Relaxed surfaces of W3TaN (P4/nmm)

Miller indices refer to the conventional cell with roughly a = 3.1 Å, c = 14.2 Å. A slab's termination, or an adsorbate's site, needn't be the most stable one. Unless it was free, the lattice is the bulk crystal's, which may come from another functional.

A (001) slab (2 N, 2 Ta and 6 W atoms), relaxed in r2SCAN:
10
Lattice="3.1225 0 0 0 3.1225 0 0 0 27.1748" pbc="T T F"
N 0.781 0.781 7.448
Ta 2.342 2.342 7.834
W 0.781 0.781 9.631
W 2.342 2.342 11.168
W 0.781 0.781 12.801
W 2.342 2.342 14.374
W 0.781 0.781 16.007
W 2.342 2.342 17.544
Ta 0.781 0.781 19.341
N 2.342 2.342 19.727
